Relaxed structures: Fm-3m NiSi2(111) on F-43m BAs(110)

5 cells of NiSi2(111) on 4 of BAs(110), with [1-21] along [1-10]; the film is strained by +2.7% and +0.6% in the plane and −0.9% along its normal. The learned potential PET-MAD placed the film on the substrate, for up to three pairs of terminations. DFT then relaxed up to 6 Å on each side of the interface, with the rest of the substrate held and the rest of the film rigid, and the same atoms of each slab alone.

The interface (56 As, 56 B, 20 Ni and 40 Si atoms), relaxed in r2SCAN+rVV10:
172
Lattice="-6.7606 0 0 -3.3803 -9.5609 0 0 0 48" pbc="T T F"
As -6.764 -8.444 6.683
As -3.384 -8.444 6.683
As -6.764 -3.664 6.683
As -3.384 -3.664 6.683
B -8.454 -7.442 7.209
B -5.073 -7.442 7.209
B -5.073 -2.662 7.209
B -1.693 -2.662 7.209
As -8.451 -5.95 8.524
As -5.071 -5.95 8.524
B -6.762 -4.785 8.509
B -3.381 -4.785 8.509
As -5.071 -1.169 8.524
As -1.69 -1.169 8.524
B -3.381 -0.005 8.509
B -0.001 -0.005 8.509
As -6.758 -8.373 10.21
As -3.378 -8.373 10.21
B -8.448 -7.178 10.227
B -5.068 -7.178 10.227
As -6.758 -3.592 10.21
As -3.378 -3.592 10.21
B -5.068 -2.397 10.227
B -1.688 -2.397 10.227
As -8.451 -5.976 11.902
As -5.07 -5.976 11.902
B -6.761 -4.78 11.902
B -3.38 -4.78 11.902
As -5.07 -1.195 11.902
As -1.69 -1.195 11.902
B -3.38 0 11.902
B 0 0 11.902
As -6.761 -8.366 13.592
As -3.38 -8.366 13.592
B -8.451 -7.171 13.592
B -5.07 -7.171 13.592
As -6.761 -3.585 13.592
As -3.38 -3.585 13.592
B -5.07 -2.39 13.592
B -1.69 -2.39 13.592
As -8.451 -5.976 15.282
As -5.07 -5.976 15.282
B -6.761 -4.78 15.282
B -3.38 -4.78 15.282
As -5.07 -1.195 15.282
As -1.69 -1.195 15.282
B -3.38 0 15.282
B 0 0 15.282
As -6.761 -8.366 16.973
As -3.38 -8.366 16.973
B -8.451 -7.171 16.973
B -5.07 -7.171 16.973
As -6.761 -3.585 16.973
As -3.38 -3.585 16.973
B -5.07 -2.39 16.973
B -1.69 -2.39 16.973
As -8.451 -5.976 18.663
As -5.07 -5.976 18.663
B -6.761 -4.78 18.663
B -3.38 -4.78 18.663
As -5.07 -1.195 18.663
As -1.69 -1.195 18.663
B -3.38 0 18.663
B 0 0 18.663
As -6.761 -8.366 20.353
As -3.38 -8.366 20.353
B -8.451 -7.171 20.353
B -5.07 -7.171 20.353
As -6.761 -3.585 20.353
As -3.38 -3.585 20.353
B -5.07 -2.39 20.353
B -1.69 -2.39 20.353
As -8.451 -5.976 22.043
As -5.07 -5.976 22.043
B -6.761 -4.78 22.043
B -3.38 -4.78 22.043
As -5.07 -1.195 22.043
As -1.69 -1.195 22.043
B -3.38 0 22.043
B 0 0 22.043
As -6.761 -8.366 23.733
As -3.38 -8.366 23.733
B -8.451 -7.171 23.733
B -5.07 -7.171 23.733
As -6.761 -3.585 23.733
As -3.38 -3.585 23.733
B -5.07 -2.39 23.733
B -1.69 -2.39 23.733
As -8.445 -5.947 25.392
As -5.075 -5.943 25.422
B -6.763 -4.762 25.445
B -3.377 -4.757 25.436
As -5.076 -1.222 25.429
As -1.683 -1.221 25.443
B -6.764 -0.041 25.359
B -3.377 -0.016 25.433
As -3.387 -8.345 26.937
B -8.474 -7.176 27.004
As -6.766 -8.341 27.096
B -5.046 -7.18 27.06
B -5.096 -2.423 27.148
As -6.764 -3.656 27.223
As -3.372 -3.567 27.156
B -1.654 -2.409 27.181
B -3.361 -9.355 28.645
As -5.132 -1.083 28.714
B -6.739 -9.535 28.766
As -8.542 -6.123 28.76
As -4.946 -6.08 28.83
As -1.623 -1.087 28.813
B -6.736 -5.026 28.854
B -3.313 -4.716 28.858
Si -2.97 -7.957 30.112
Si -3.024 -3.581 30.635
Si -6.444 -8.985 30.673
Si -6.362 -5.042 30.83
Si -6.076 -1.523 30.888
Ni -5.057 -7.135 31.156
Ni -1.712 -1.496 31.237
Ni -8.528 -9.088 31.694
Ni -8.483 -5.187 31.7
Ni -5.099 -3.368 31.723
Si -4.048 -9.086 32.098
Si -7.353 -7.134 32.127
Si -3.967 -5.328 32.18
Si -7.385 -3.298 32.222
Si -3.914 -1.436 32.169
Si -5.113 -7.184 33.594
Si -1.735 -1.458 33.65
Si -8.479 -9.107 33.884
Si -8.512 -5.297 33.88
Si -5.098 -3.392 33.915
Ni -4.027 -9.106 34.468
Ni -7.29 -7.183 34.531
Ni -3.914 -1.469 34.539
Ni -3.99 -5.334 34.565
Ni -7.376 -3.34 34.557
Si -6.196 -9.098 35.286
Si -2.82 -7.223 35.261
Si -6.21 -5.277 35.289
Si -2.839 -3.389 35.292
Si -6.199 -1.435 35.262
Si -3.943 -9.1 36.863
Si -7.323 -7.188 36.863
Si -3.943 -5.276 36.863
Si -7.323 -3.363 36.863
Si -3.943 -1.451 36.863
Ni -6.183 -9.099 37.588
Ni -2.803 -7.187 37.588
Ni -6.183 -5.275 37.588
Ni -2.802 -3.363 37.588
Ni -6.183 -1.451 37.588
Si -8.425 -9.098 38.357
Si -5.045 -7.186 38.357
Si -8.425 -5.274 38.357
Si -5.045 -3.361 38.357
Si -1.664 -1.449 38.357
Si -6.195 -9.101 39.95
Si -2.815 -7.188 39.95
Si -6.195 -5.276 39.95
Si -2.815 -3.364 39.95
Si -6.195 -1.452 39.95
Ni -8.436 -9.101 40.64
Ni -5.056 -7.189 40.64
Ni -8.436 -5.277 40.64
Ni -5.056 -3.365 40.64
Ni -1.676 -1.452 40.64
Si -3.917 -9.098 41.38
Si -7.297 -7.186 41.38
Si -3.917 -5.274 41.38
Si -7.297 -3.362 41.38
Si -3.917 -1.45 41.38

The strained slab of Fm-3m NiSi2(111) alone (20 Ni and 40 Si atoms), relaxed in r2SCAN+rVV10:
60
Lattice="-6.7606 0 0 -3.3803 -9.5609 0 0 0 24" pbc="T T F"
Si -6.28 -9.142 6.716
Si -2.9 -7.23 6.716
Si -6.28 -5.318 6.716
Si -2.9 -3.405 6.716
Si -6.28 -1.493 6.716
Ni -8.526 -9.144 7.425
Ni -5.146 -7.231 7.425
Ni -8.526 -5.319 7.425
Ni -5.146 -3.407 7.425
Ni -1.766 -1.495 7.425
Si -4.006 -9.143 8.104
Si -7.386 -7.231 8.104
Si -4.006 -5.319 8.104
Si -7.386 -3.407 8.104
Si -4.006 -1.495 8.104
Si -8.515 -9.14 9.697
Si -5.135 -7.228 9.697
Si -8.515 -5.315 9.697
Si -5.135 -3.403 9.697
Si -1.754 -1.491 9.697
Ni -3.994 -9.138 10.46
Ni -7.375 -7.226 10.46
Ni -3.994 -5.314 10.46
Ni -7.375 -3.401 10.46
Ni -3.994 -1.489 10.46
Si -6.231 -9.138 11.217
Si -2.85 -7.226 11.217
Si -6.231 -5.314 11.217
Si -2.85 -3.402 11.217
Si -6.231 -1.49 11.217
Si -3.973 -9.133 12.793
Si -7.353 -7.221 12.793
Si -3.973 -5.309 12.793
Si -7.353 -3.396 12.793
Si -3.973 -1.484 12.793
Ni -6.213 -9.132 13.518
Ni -2.832 -7.22 13.518
Ni -6.213 -5.308 13.518
Ni -2.832 -3.396 13.518
Ni -6.213 -1.484 13.518
Si -8.455 -9.131 14.287
Si -5.074 -7.219 14.287
Si -8.455 -5.307 14.287
Si -5.074 -3.394 14.287
Si -1.694 -1.482 14.287
Si -6.225 -9.133 15.88
Si -2.845 -7.221 15.88
Si -6.225 -5.309 15.88
Si -2.845 -3.397 15.88
Si -6.225 -1.485 15.88
Ni -8.466 -9.134 16.57
Ni -5.086 -7.222 16.57
Ni -8.466 -5.31 16.57
Ni -5.086 -3.397 16.57
Ni -1.706 -1.485 16.57
Si -3.946 -9.131 17.31
Si -7.327 -7.219 17.31
Si -3.946 -5.307 17.31
Si -7.327 -3.395 17.31
Si -3.946 -1.483 17.31
